Relaxed structures: Fm-3m SrO(100) on P21/m PbTi3O7(100)

3 cells of SrO(100) on 1 of PbTi3O7(100), with [011] along [010]; the film is strained by +4.6% and −1.8% in the plane and −0.6% along its normal. The learned potential PET-MAD placed the film on the substrate, for up to three pairs of terminations. DFT then relaxed up to 6 Å on each side of the interface, with the rest of the substrate held and the rest of the film rigid, and the same atoms of each slab alone.

The strained slab of Fm-3m SrO(100) alone (21 O and 21 Sr atoms), relaxed in r2SCAN+rVV10:
42
Lattice="3.8079 0 0 0 10.7219 0 0 0 28.8" pbc="T T F"
O 0.958 0.032 6.824
Sr 2.862 1.822 6.769
O 0.958 3.606 6.824
Sr 2.862 5.396 6.769
O 0.958 7.18 6.824
Sr 2.862 8.97 6.769
Sr 0.958 0.035 9.291
O 2.862 1.822 9.265
Sr 0.958 3.609 9.291
O 2.862 5.396 9.265
Sr 0.958 7.183 9.291
O 2.862 8.97 9.265
O 0.959 0.035 11.841
Sr 2.863 1.822 11.841
O 0.959 3.609 11.841
Sr 2.863 5.396 11.841
O 0.959 7.183 11.841
Sr 2.863 8.97 11.841
Sr 0.959 0.035 14.4
O 2.863 1.822 14.4
Sr 0.959 3.609 14.4
O 2.863 5.396 14.4
Sr 0.959 7.183 14.4
O 2.863 8.97 14.4
O 0.959 0.035 16.959
Sr 2.863 1.822 16.959
O 0.959 3.609 16.959
Sr 2.863 5.396 16.959
O 0.959 7.183 16.959
Sr 2.863 8.97 16.959
Sr 0.959 0.037 19.519
O 2.86 1.823 19.522
Sr 0.959 3.611 19.519
O 2.86 5.397 19.522
Sr 0.959 7.185 19.519
O 2.86 8.971 19.522
O 0.957 0.029 21.979
Sr 2.861 1.822 22.043
O 0.957 3.603 21.979
Sr 2.861 5.396 22.043
O 0.957 7.177 21.979
Sr 2.861 8.97 22.043
